Relaxed point defects in Sn3O4 (P21/c)

Each is one defect in a periodic cell, named by the atoms that it adds and removes. Nearby atoms may have rearranged, and its site needn't be the most stable one. Unless it was free, the lattice is the bulk crystal's, which may come from another functional.

W in place of one Sn atom (O32Sn23W, charge -3, atomic moments summing to 0.9 μB), loosely relaxed in r2SCAN+rVV10:
56
Lattice="0 -9.6865 0 7.6651 -4.8433 5.7166 -8.6182 -4.8433 5.745" pbc="T T T"
Sn -0.03 -4.846 0.054
O 0.698 -8.238 1.239
O 0.74 -3.383 1.318
O -0.901 -10.598 1.528
O -0.898 -5.852 1.637
Sn -0.19 -12.073 2.828
O 1.733 -11.153 2.759
O 1.666 -6.357 2.847
O -2.055 -3.277 2.825
O -1.974 -8.258 2.938
Sn -0.112 -7.367 2.897
Sn -5.849 -9.657 4.141
Sn 2.472 -4.9 4.082
Sn -5.822 -4.764 4.105
O 0.777 -8.887 4.175
O 0.544 -3.826 4.175
W 2.559 -10.187 4.286
Sn 4.325 -8 4.32
Sn 4.912 -11.816 4.437
O -1.079 -11.102 4.403
Sn -2.978 -12.068 4.48
Sn -2.934 -7.227 4.533
O -0.992 -6.392 4.495
O -2.247 -13.604 5.635
Sn -0.395 -14.499 5.737
O 5.71 -13.441 5.697
Sn -0.399 -9.64 5.715
O -2.308 -8.793 5.742
O -6.821 -5.694 5.716
O -6.763 -10.595 5.78
O 5.82 -8.759 5.774
O 1.482 -5.706 5.778
O 1.493 -10.552 5.938
Sn -6.021 -7.229 6.833
Sn -6.002 -12.216 6.974
O 0.216 -8.175 7.037
Sn 2.141 -7.288 6.995
O 0.219 -13.082 7.117
Sn 2.115 -12.147 7.134
O -1.446 -15.496 7.226
Sn -3.377 -14.547 7.244
O -1.361 -10.676 7.233
Sn 4.88 -14.504 7.312
Sn 4.852 -9.725 7.358
Sn -3.217 -9.733 7.487
O -2.638 -13.102 8.525
Sn -0.773 -16.872 8.588
O 1.088 -15.952 8.596
O -2.648 -8.071 8.585
Sn -0.838 -12.098 8.671
O 1.1 -11.2 8.703
O -0.014 -8.584 9.885
O -0.054 -13.517 9.97
O -1.744 -10.923 10.002
O -1.726 -15.903 10.151
Sn -1.052 -9.623 11.344

W in place of one Sn atom (O32Sn23W, charge -1, atomic moments summing to 0.8 μB), loosely relaxed in r2SCAN+rVV10:
56
Lattice="0 -9.6865 0 7.6651 -4.8433 5.7166 -8.6182 -4.8433 5.745" pbc="T T T"
O 0.682 -8.225 1.248
O 0.683 -3.364 1.284
O -0.851 -10.605 1.603
O -0.894 -5.811 1.649
O 1.851 -11.286 2.826
O 1.688 -6.351 2.842
Sn -0.221 -2.438 2.849
O -1.96 -8.253 2.949
Sn -0.126 -7.311 2.884
O -2.104 -3.288 2.855
W 2.355 -10.033 4.148
Sn -5.867 -9.638 4.112
Sn 2.446 -4.877 4.086
Sn -5.857 -4.8 4.061
O 0.778 -8.798 4.205
O 0.511 -3.846 4.17
Sn 4.424 -7.911 4.341
O -1.098 -11.125 4.418
Sn -2.998 -12.065 4.537
Sn 4.984 -11.991 4.486
Sn -2.953 -7.248 4.523
O -1.018 -6.387 4.503
Sn -0.435 -14.505 5.74
O -2.328 -13.66 5.66
O 5.737 -13.515 5.747
Sn 7.599 -9.683 5.741
O -6.765 -5.7 5.738
O -6.788 -10.562 5.76
Sn -0.456 -9.656 5.758
O 5.708 -8.855 5.765
O -2.359 -8.797 5.756
O 1.455 -5.682 5.778
O 1.453 -10.541 5.851
Sn -6.038 -7.332 6.755
Sn -6.052 -12.161 6.918
Sn 2.092 -7.254 6.977
O 0.151 -13.06 7.088
Sn 2.049 -12.149 7.058
O 0.196 -8.188 7.063
O -1.429 -15.495 7.272
Sn -3.345 -14.593 7.311
O -1.444 -10.678 7.266
Sn 4.906 -14.546 7.384
Sn -3.293 -9.713 7.469
Sn 4.855 -9.743 7.451
Sn -0.762 -16.902 8.612
O 1.115 -15.997 8.611
O -2.695 -13.084 8.559
O 1.074 -11.204 8.646
O -2.654 -8.097 8.601
Sn -0.864 -12.088 8.672
O -0.093 -13.534 9.938
O -0.032 -8.634 9.899
O -1.732 -11.015 10.105
O -1.721 -15.948 10.173
Sn -1.02 -9.672 11.391

Nb in place of one Sn atom (NbO32Sn23, charge +1), loosely relaxed in r2SCAN+rVV10:
56
Lattice="0 -9.6865 0 7.6651 -4.8433 5.7166 -8.6182 -4.8433 5.745" pbc="T T T"
O 0.676 -8.234 1.253
O 0.696 -3.396 1.298
O -0.83 -10.63 1.559
O -0.914 -5.821 1.565
O -2.105 -8.142 2.841
O -2.098 -3.269 2.835
O 1.684 -11.255 2.889
Sn -0.223 -7.253 2.875
O 1.655 -6.384 2.869
Sn -0.202 -2.438 2.885
Sn -5.825 -9.672 4.043
Sn -5.829 -4.824 4.044
Sn 2.345 -9.678 4.064
O 0.456 -8.73 4.141
Sn 2.347 -4.84 4.073
O 0.465 -3.89 4.168
O -1.15 -11.131 4.422
O -1.16 -6.3 4.438
Sn -3.028 -12.081 4.521
Sn 5.097 -12.068 4.515
Sn 5.082 -7.277 4.522
Sn -3.039 -7.248 4.528
O 5.836 -13.667 5.679
O -2.362 -13.642 5.705
O -6.726 -10.559 5.739
O 1.416 -10.559 5.744
Sn -8.615 -9.685 5.742
Sn -0.475 -9.685 5.727
O -2.366 -8.812 5.71
O 5.779 -8.811 5.717
O 1.414 -5.725 5.749
Nb -8.614 -4.841 5.742
Sn -0.475 -4.842 5.728
O -6.784 -5.703 5.774
Sn -6.029 -12.091 6.936
Sn 2.091 -12.122 6.925
Sn -6.044 -7.301 6.94
Sn 2.079 -7.288 6.931
O 0.211 -13.07 7.018
O 0.2 -8.236 7.029
O -1.413 -15.478 7.29
O -1.404 -10.639 7.312
Sn -3.294 -14.527 7.382
Sn 4.879 -14.545 7.407
Sn -3.293 -9.693 7.391
Sn 4.876 -9.698 7.411
O 1.15 -16.102 8.62
O -2.603 -12.984 8.587
Sn -0.725 -12.114 8.581
O 1.158 -11.229 8.612
O -2.633 -8.113 8.563
Sn -0.746 -7.246 8.569
O -0.034 -13.549 9.891
O -0.118 -8.743 9.891
O -1.641 -15.976 10.159
O -1.626 -11.135 10.2

Nb in place of one Sn atom (NbO32Sn23, charge -1), loosely relaxed in r2SCAN+rVV10:
56
Lattice="0 -9.6865 0 7.6651 -4.8433 5.7166 -8.6182 -4.8433 5.745" pbc="T T T"
O 0.67 -8.257 1.292
O 0.698 -3.409 1.32
O -0.976 -5.844 1.529
O -0.916 -10.656 1.554
O -2.124 -8.187 2.83
O -2.099 -3.326 2.827
O 1.642 -11.219 2.907
Sn -0.262 -7.262 2.862
O 1.588 -6.344 2.896
Sn -0.231 -2.436 2.882
Sn 2.346 -9.653 4.107
Sn 2.344 -4.852 4.133
Sn -5.795 -4.782 4.065
Sn -5.775 -9.71 4.155
O 0.444 -8.719 4.165
O 0.467 -3.872 4.192
O -1.185 -11.132 4.421
Sn 5.041 -7.256 4.444
O -1.197 -6.293 4.413
Sn -3.088 -12.072 4.466
Sn 5.066 -12.109 4.486
Sn -3.073 -7.268 4.49
O 5.817 -13.671 5.672
O -2.366 -13.625 5.685
Sn -0.485 -9.694 5.738
Sn 7.652 -9.69 5.713
O -2.348 -8.785 5.713
O 5.8 -8.753 5.69
Sn -0.493 -4.846 5.726
Nb 7.652 -4.848 5.72
O -6.789 -10.637 5.774
O 1.383 -10.598 5.753
O 1.376 -5.758 5.779
O -6.782 -5.711 5.786
O 0.21 -13.086 7.038
Sn -6.018 -12.117 7.023
Sn 2.092 -12.126 6.971
Sn -6.046 -7.279 6.97
Sn 2.111 -7.296 7.001
O 0.219 -8.261 7.057
O -1.442 -15.513 7.264
Sn -3.318 -14.534 7.339
O -1.425 -10.666 7.306
Sn 4.809 -9.68 7.321
Sn 4.799 -14.603 7.394
Sn -3.331 -9.734 7.351
O -2.625 -8.162 8.55
O 1.122 -16.059 8.643
O -2.561 -13.044 8.575
Sn -0.714 -12.125 8.601
O 1.144 -11.196 8.628
Sn -0.749 -7.26 8.58
O 0.006 -13.541 9.931
O -0.074 -8.724 9.914
O -1.687 -15.964 10.13
O -1.638 -11.137 10.186

Nb in place of one Sn atom (NbO32Sn23, charge -3), loosely relaxed in r2SCAN+rVV10:
56
Lattice="0 -9.6865 0 7.6651 -4.8433 5.7166 -8.6182 -4.8433 5.745" pbc="T T T"
O 0.693 -8.272 1.306
O 0.715 -3.405 1.328
O -0.952 -10.667 1.545
O -0.986 -5.845 1.53
O -2.106 -8.215 2.821
O -2.085 -3.347 2.828
Sn -0.235 -12.1 2.868
O 1.615 -11.152 2.893
Sn -0.259 -7.27 2.858
O 1.581 -6.322 2.901
Sn 2.376 -4.786 4.114
Sn -5.764 -9.703 4.162
Sn 2.383 -9.646 4.153
O 0.465 -8.706 4.187
Sn -5.749 -4.806 4.155
O 0.472 -3.843 4.198
Sn 5.003 -12.102 4.429
O -1.203 -11.123 4.411
Sn -3.119 -7.253 4.441
Sn 5.011 -7.261 4.421
O -1.214 -6.282 4.397
Sn -3.106 -12.102 4.474
O -2.34 -13.608 5.715
O 5.83 -13.619 5.71
Sn -0.488 -9.692 5.734
Sn 7.652 -9.692 5.717
O -2.346 -8.752 5.702
O 5.811 -8.739 5.685
O 1.36 -5.778 5.749
Nb 7.652 -4.853 5.717
Sn -0.489 -4.849 5.73
O -6.79 -10.644 5.779
O 1.372 -10.63 5.763
O -6.807 -5.761 5.753
Sn -5.999 -12.126 7.041
Sn 2.144 -12.13 7.025
Sn -5.986 -7.287 7.035
Sn 2.132 -7.279 6.994
O 0.239 -13.102 7.062
O 0.228 -8.265 7.061
O -1.45 -15.543 7.261
Sn 4.773 -14.576 7.308
O -1.446 -10.68 7.277
Sn -3.365 -9.737 7.308
Sn 4.787 -9.68 7.305
Sn -3.353 -14.598 7.35
O 1.107 -16.038 8.64
O -2.557 -13.066 8.567
Sn -0.718 -12.118 8.599
O 1.125 -11.164 8.642
O -2.593 -8.235 8.573
Sn -0.745 -7.281 8.595
O 0.008 -13.536 9.933
O -0.03 -8.715 9.924
O -1.7 -15.974 10.131
O -1.671 -11.114 10.158

Nb in place of one Sn atom (NbO32Sn23, charge -2, atomic moments summing to 0.9 μB), loosely relaxed in r2SCAN+rVV10:
56
Lattice="0 -9.6865 0 7.6651 -4.8433 5.7166 -8.6182 -4.8433 5.745" pbc="T T T"
O 0.685 -8.253 1.296
O 0.7 -3.402 1.314
O -0.965 -5.836 1.527
O -0.977 -10.664 1.557
O -2.123 -8.189 2.818
O -2.104 -3.354 2.819
O 1.614 -11.178 2.889
Sn -0.262 -7.267 2.855
O 1.59 -6.334 2.899
Sn -0.251 -2.413 2.856
Sn 2.355 -9.662 4.122
Sn -5.752 -4.805 4.113
Sn 2.351 -4.811 4.119
Sn -5.771 -9.673 4.153
O 0.453 -8.712 4.166
O 0.46 -3.851 4.18
Sn 5.057 -12.115 4.447
O -1.196 -11.133 4.417
Sn 5.055 -7.259 4.425
O -1.204 -6.284 4.399
Sn -3.092 -12.102 4.452
Sn -3.094 -7.259 4.454
O -2.34 -13.613 5.696
O 5.774 -13.637 5.701
Sn -0.483 -9.689 5.726
O -2.34 -8.763 5.697
O 5.804 -8.755 5.677
O 1.365 -5.764 5.749
O -6.736 -5.74 5.748
Sn -0.486 -4.844 5.721
Nb 7.661 -4.846 5.712
O -6.779 -10.622 5.77
O 1.377 -10.612 5.75
O 0.232 -13.091 7.044
Sn -6.024 -12.109 7.025
Sn 2.124 -12.124 6.991
O 0.233 -8.245 7.035
Sn -6.027 -7.271 6.997
Sn 2.125 -7.263 6.997
O -1.427 -15.524 7.265
Sn -3.315 -14.564 7.333
Sn 4.776 -14.573 7.332
O -1.422 -10.666 7.282
Sn -3.326 -9.716 7.321
Sn 4.808 -9.701 7.302
O 1.136 -16.02 8.632
O -2.557 -13.043 8.553
Sn -0.707 -12.109 8.592
O 1.153 -11.186 8.627
O -2.583 -8.199 8.555
Sn -0.717 -7.275 8.59
O 0 -13.538 9.92
O 0.006 -8.712 9.89
O -1.673 -15.972 10.129
O -1.651 -11.125 10.154
Sn -0.962 -14.53 11.452

Nb in place of one Sn atom (NbO32Sn23, atomic moments summing to 0.9 μB), loosely relaxed in r2SCAN+rVV10:
56
Lattice="0 -9.6865 0 7.6651 -4.8433 5.7166 -8.6182 -4.8433 5.745" pbc="T T T"
O 0.668 -8.231 1.272
O 0.69 -3.39 1.29
O -0.932 -10.643 1.591
O -0.933 -5.819 1.561
O 1.658 -11.241 2.872
O -2.132 -8.137 2.862
Sn -0.247 -7.261 2.866
O 1.629 -6.374 2.867
O -2.122 -3.3 2.854
Sn -0.237 -2.419 2.863
Sn 2.331 -9.678 4.047
Sn -5.787 -4.819 4.027
Sn 2.327 -4.819 4.047
Sn -5.798 -9.678 4.071
O 0.443 -8.729 4.141
O 0.444 -3.878 4.156
O -1.167 -11.145 4.444
O -1.165 -6.301 4.442
Sn -3.043 -12.104 4.537
Sn 5.105 -12.101 4.544
Sn 5.107 -7.259 4.514
Sn -3.048 -7.248 4.546
O -2.367 -13.66 5.727
O 5.753 -13.685 5.718
O -6.735 -10.579 5.742
O 1.411 -10.566 5.73
Sn -8.615 -9.686 5.742
Sn -0.475 -9.687 5.729
O -2.362 -8.807 5.728
O 5.788 -8.795 5.715
O -6.697 -5.686 5.738
O 1.415 -5.714 5.731
Nb -8.614 -4.842 5.744
Sn -0.476 -4.843 5.728
Sn -6.051 -12.112 6.945
Sn 2.098 -12.128 6.909
Sn -6.055 -7.267 6.915
Sn 2.095 -7.271 6.918
O 0.213 -13.07 7.013
O 0.217 -8.227 7.012
O -1.393 -15.494 7.302
O -1.391 -10.641 7.319
Sn -3.277 -14.553 7.412
Sn 4.841 -14.554 7.427
Sn -3.279 -9.694 7.413
Sn 4.85 -9.697 7.384
O 1.174 -16.076 8.603
O -2.578 -12.997 8.589
Sn -0.702 -12.113 8.592
O 1.184 -11.238 8.594
O -2.608 -8.129 8.587
Sn -0.712 -7.268 8.594
O -0.015 -13.558 9.894
O -0.017 -8.733 9.865
O -1.637 -15.986 10.168
O -1.613 -11.144 10.188

Nb in place of one Sn atom (NbO32Sn23, charge +2, atomic moments summing to 0.8 μB), loosely relaxed in r2SCAN+rVV10:
56
Lattice="0 -9.6865 0 7.6651 -4.8433 5.7166 -8.6182 -4.8433 5.745" pbc="T T T"
O 0.713 -8.264 1.321
O 0.688 -3.38 1.282
O -0.879 -10.634 1.592
O -0.946 -5.774 1.558
O 1.743 -11.199 2.822
Sn -0.23 -7.211 2.811
Sn -0.285 -2.476 2.817
O -2.034 -8.198 2.917
O 1.649 -6.376 2.869
O -2.162 -3.278 2.874
Sn -5.833 -4.767 4.042
Sn 2.347 -4.816 4.041
Nb 2.131 -9.889 4.088
Sn -5.821 -9.71 4.055
O 0.467 -3.834 4.15
O 0.623 -8.71 4.19
O -1.077 -11.11 4.432
Sn 5.07 -12.051 4.535
Sn 5.053 -7.303 4.465
Sn -2.994 -7.23 4.538
O -1.085 -6.332 4.455
Sn -3.02 -12.063 4.59
Sn -0.457 -14.514 5.732
O -2.35 -13.657 5.719
O 5.768 -13.59 5.739
O -6.759 -10.566 5.739
O 1.54 -10.604 5.744
O 5.758 -8.783 5.724
O -6.758 -5.711 5.705
O 1.441 -5.671 5.745
Sn -0.54 -9.681 5.778
O -2.39 -8.8 5.752
Sn -6.05 -7.353 6.7
Sn -6.047 -12.1 6.924
Sn 2.092 -7.251 6.912
O 0.222 -13.072 7.049
O 0.217 -8.259 6.997
Sn 2.137 -12.241 7.08
O -1.414 -15.519 7.266
O -1.439 -10.658 7.319
Sn -3.28 -14.553 7.399
Sn 4.89 -14.547 7.415
Sn -3.334 -9.696 7.443
Sn 4.82 -9.68 7.394
O 1.132 -16.084 8.581
O -2.563 -13.028 8.59
Sn -0.721 -12.09 8.618
O 1.154 -11.187 8.588
O -2.663 -8.109 8.595
Sn -0.755 -7.265 8.576
O 0.004 -13.502 9.937
O -0.075 -8.714 9.861
O -1.678 -15.955 10.144
O -1.714 -11.124 10.163
Sn -0.981 -14.518 11.434
Sn -0.981 -9.669 11.437

V in place of one Sn atom (O32Sn23V, charge +1), relaxed in r2SCAN+rVV10:
56
Lattice="0 -9.6865 0 7.6651 -4.8433 5.7166 -8.6182 -4.8433 5.745" pbc="T T T"
V 0.004 -9.682 0.003
O 0.623 -8.297 1.192
O 0.72 -3.422 1.315
O -0.723 -10.61 1.477
O -0.921 -5.837 1.549
O -2.104 -8.169 2.819
Sn -0.23 -7.292 2.843
O 1.645 -6.437 2.834
O -2.082 -3.24 2.81
Sn -0.178 -12.11 2.87
O 1.713 -11.265 2.903
Sn -5.831 -9.684 4.044
Sn 2.324 -4.87 4.035
Sn 2.358 -9.684 4.088
O 0.466 -8.738 4.142
Sn -5.933 -4.776 4.099
O 0.459 -3.889 4.165
O -1.148 -11.11 4.39
O -1.148 -6.309 4.418
Sn -3.016 -12.082 4.51
Sn -3.035 -7.245 4.503
Sn 5.124 -12.121 4.554
Sn 5.142 -7.2 4.577
O 5.955 -13.723 5.648
O -2.357 -13.637 5.709
O -6.74 -10.581 5.727
Sn -0.474 -9.685 5.726
O -2.361 -8.804 5.697
O 5.793 -8.788 5.728
O 1.408 -5.732 5.746
Sn -0.475 -4.841 5.729
O 1.412 -10.568 5.756
O -6.905 -5.646 5.804
Sn -6.085 -12.164 6.881
Sn 2.067 -7.289 6.943
Sn -6.07 -7.25 6.898
O 0.2 -13.061 7.039
Sn 2.085 -12.125 6.952
O 0.199 -8.259 7.061
O -1.407 -15.48 7.293
O -1.413 -10.631 7.309
Sn 4.984 -14.587 7.352
Sn -3.271 -14.499 7.422
Sn -3.307 -9.688 7.366
Sn 4.882 -9.686 7.409
O -2.662 -8.105 8.547
O 1.133 -16.131 8.644
O -2.594 -12.931 8.621
Sn -0.719 -12.075 8.614
O 1.156 -11.199 8.635
Sn -0.771 -7.262 8.585
O -0.025 -13.532 9.907
O -0.223 -8.761 9.974
O -1.667 -15.948 10.141
O -1.572 -11.074 10.26
Sn -0.95 -14.528 11.458

V in place of one Sn atom (O32Sn23V, charge -1, atomic moments summing to 1.8 μB), loosely relaxed in r2SCAN+rVV10:
56
Lattice="0 -9.6865 0 7.6651 -4.8433 5.7166 -8.6182 -4.8433 5.745" pbc="T T T"
O 0.634 -8.272 1.25
O 0.714 -3.427 1.314
O -0.873 -10.654 1.543
O -0.942 -5.817 1.551
O -2.137 -8.153 2.846
Sn -0.253 -7.301 2.825
O 1.626 -6.412 2.842
Sn -0.233 -2.399 2.838
O 1.678 -11.26 2.89
O -2.12 -3.297 2.858
Sn 2.303 -4.835 4.003
Sn -5.803 -9.688 4.079
Sn 2.339 -9.684 4.051
O 0.447 -8.735 4.148
Sn -5.877 -4.786 4.107
O 0.431 -3.87 4.15
O -1.161 -11.142 4.437
O -1.147 -6.308 4.423
Sn -3.04 -12.101 4.539
Sn -3.033 -7.245 4.525
Sn 5.114 -12.131 4.569
Sn 5.167 -7.167 4.557
O -2.363 -13.658 5.732
O 5.798 -13.692 5.686
O -6.746 -10.603 5.73
O 1.413 -10.565 5.738
Sn -0.474 -9.684 5.727
O -2.362 -8.804 5.717
O 5.799 -8.765 5.724
O 1.415 -5.711 5.722
Sn -0.474 -4.842 5.727
O -6.746 -5.679 5.769
Sn -6.115 -12.201 6.897
Sn 2.085 -12.124 6.929
Sn 2.092 -7.268 6.915
Sn -6.063 -7.238 6.886
O 0.199 -13.062 7.031
O 0.213 -8.226 7.017
O -1.379 -15.499 7.305
Sn 4.929 -14.584 7.348
O -1.395 -10.634 7.306
Sn -3.287 -9.686 7.404
Sn 4.855 -9.681 7.375
Sn -3.252 -14.534 7.45
O 1.173 -16.072 8.596
O -2.574 -12.957 8.612
Sn -0.695 -12.069 8.629
O 1.189 -11.216 8.608
O -2.626 -8.109 8.564
Sn -0.714 -7.284 8.616
O -0.006 -13.552 9.903
O -0.075 -8.715 9.911
O -1.661 -15.943 10.141
O -1.582 -11.097 10.203
Sn -0.95 -14.528 11.458
V -0.951 -9.685 11.458

V in place of one Sn atom (O32Sn23V, charge -3, atomic moments summing to 1.8 μB), loosely relaxed in r2SCAN+rVV10:
56
Lattice="0 -9.6865 0 7.6651 -4.8433 5.7166 -8.6182 -4.8433 5.745" pbc="T T T"
O 0.661 -8.284 1.275
O 0.732 -3.433 1.347
O -0.892 -10.662 1.52
O -0.979 -5.84 1.513
Sn -0.231 -12.076 2.845
O -2.123 -8.204 2.816
Sn -0.263 -7.301 2.816
O -2.079 -3.349 2.819
O 1.653 -11.196 2.928
O 1.58 -6.349 2.875
Sn 2.379 -9.639 4.13
Sn 2.337 -4.838 4.095
Sn -5.763 -9.696 4.162
O 0.462 -8.711 4.172
Sn -5.837 -4.763 4.195
O 0.463 -3.844 4.188
Sn -3.092 -12.099 4.439
O -1.191 -11.124 4.408
O -1.174 -6.293 4.387
Sn 5.09 -12.139 4.483
Sn -3.066 -7.252 4.455
Sn 5.12 -7.179 4.455
O -2.326 -13.609 5.693
O 5.82 -13.641 5.666
Sn -8.614 -9.686 5.745
Sn -0.475 -9.684 5.725
O -2.332 -8.764 5.696
O 5.83 -8.729 5.687
Sn -0.472 -4.843 5.73
O -6.771 -10.64 5.77
O 1.377 -10.608 5.756
O 1.385 -5.759 5.76
O -6.772 -5.73 5.787
Sn -6.07 -12.201 6.998
Sn 2.118 -12.11 7.001
O 0.238 -8.242 7.041
Sn 2.143 -7.277 7.014
Sn -6.035 -7.224 6.975
O 0.23 -13.079 7.071
O -1.413 -15.525 7.268
Sn 4.893 -14.604 7.264
O -1.407 -10.657 7.282
Sn -3.321 -9.727 7.328
Sn 4.809 -9.673 7.288
Sn -3.289 -14.531 7.353
O -2.599 -8.171 8.528
O 1.13 -16.019 8.632
O -2.531 -13.019 8.575
Sn -0.686 -12.07 8.639
O 1.175 -11.165 8.642
Sn -0.716 -7.292 8.61
O 0.028 -13.532 9.943
O -0.055 -8.708 9.933
O -1.674 -15.94 10.114
O -1.615 -11.085 10.174
V -0.952 -9.685 11.457

V in place of one Sn atom (O32Sn23V, atomic moments summing to 0.9 μB), relaxed in r2SCAN+rVV10:
56
Lattice="0 -9.6865 0 7.6651 -4.8433 5.7166 -8.6182 -4.8433 5.745" pbc="T T T"
O 0.619 -8.304 1.203
O 0.712 -3.426 1.315
O -0.815 -10.627 1.519
O -0.934 -5.841 1.543
O -2.127 -8.165 2.832
Sn -0.253 -7.304 2.834
O 1.622 -6.436 2.827
O -2.107 -3.273 2.839
Sn -0.214 -12.09 2.851
O 1.69 -11.259 2.897
Sn 2.3 -4.853 4.006
Sn -5.815 -9.687 4.06
Sn 2.347 -9.684 4.068
O 0.449 -8.743 4.136
Sn -5.887 -4.785 4.11
O 0.437 -3.879 4.153
O -1.157 -11.132 4.422
O -1.156 -6.309 4.418
Sn -3.031 -12.095 4.534
Sn -3.04 -7.252 4.516
Sn 5.126 -12.131 4.565
Sn 5.157 -7.18 4.58
V -8.612 -14.526 5.747
O 5.882 -13.71 5.673
O -2.36 -13.648 5.733
O -6.744 -10.601 5.727
O 1.413 -10.567 5.745
Sn -8.614 -9.687 5.742
Sn -0.475 -9.688 5.728
O -2.362 -8.808 5.712
O 5.799 -8.775 5.731
O 1.407 -5.725 5.722
Sn -0.477 -4.843 5.729
O -6.824 -5.662 5.783
Sn -6.098 -12.187 6.885
Sn 2.087 -12.124 6.94
Sn 2.08 -7.279 6.92
Sn -6.072 -7.242 6.893
O 0.203 -13.062 7.037
O 0.207 -8.244 7.035
O -1.385 -15.494 7.305
Sn 4.941 -14.589 7.345
O -1.4 -10.627 7.322
Sn -3.299 -9.69 7.39
Sn 4.866 -9.688 7.394
Sn -3.246 -14.516 7.454
O 1.161 -16.103 8.617
O -2.573 -12.934 8.632
Sn -0.697 -12.069 8.625
O 1.178 -11.209 8.625
O -2.638 -8.113 8.559
Sn -0.733 -7.283 8.605
O -0.014 -13.536 9.911
O -0.134 -8.749 9.938
O -1.658 -15.949 10.142
O -1.562 -11.072 10.256

V in place of one Sn atom (O32Sn23V, charge -2, atomic moments summing to 3.5 μB), loosely relaxed in r2SCAN+rVV10:
56
Lattice="0 -9.6865 0 7.6651 -4.8433 5.7166 -8.6182 -4.8433 5.745" pbc="T T T"
O 0.706 -8.25 1.302
O 0.726 -3.398 1.306
O -0.933 -10.65 1.552
O -0.908 -5.831 1.574
O -2.064 -3.315 2.846
Sn -0.187 -12.082 2.863
O 1.672 -11.194 2.877
O -2.051 -8.186 2.86
Sn -0.176 -7.277 2.89
O 1.649 -6.294 2.866
V 2.282 -9.755 4.108
Sn -5.768 -9.656 4.12
Sn -5.807 -4.815 4.11
Sn 2.371 -4.793 4.108
O 0.583 -8.65 4.23
O 0.475 -3.849 4.183
Sn 5.057 -12.076 4.445
O -1.136 -11.106 4.412
Sn 5.002 -7.367 4.444
O -1.154 -6.281 4.421
Sn -3.022 -12.06 4.489
Sn -3.039 -7.25 4.49
Sn -0.478 -14.51 5.733
O -2.348 -13.611 5.703
O 5.785 -13.583 5.696
Sn -0.417 -9.673 5.727
O -2.301 -8.774 5.701
O 5.829 -8.79 5.721
O -6.768 -5.746 5.745
O -6.738 -10.622 5.752
O 1.425 -10.562 5.771
Sn -8.588 -9.701 5.758
O 1.388 -5.733 5.75
Sn 2.098 -7.272 6.939
O 0.213 -13.077 7.047
Sn -6.021 -12.159 7.007
Sn 2.096 -12.105 6.958
Sn -6.017 -7.255 6.982
O 0.225 -8.222 7.059
O -1.421 -15.494 7.284
Sn 4.841 -14.531 7.345
O -1.399 -10.66 7.27
Sn -3.275 -9.7 7.34
Sn -3.334 -14.546 7.357
Sn 4.877 -9.713 7.375
O -2.559 -13.031 8.547
Sn -0.715 -16.926 8.602
O 1.171 -16.04 8.615
Sn -0.721 -12.092 8.608
O 1.138 -11.185 8.623
O -2.574 -8.161 8.557
O -0.005 -13.55 9.91
O -0.028 -8.697 9.901
O -1.707 -11.137 10.144
O -1.666 -15.958 10.151
Sn -0.979 -9.684 11.439
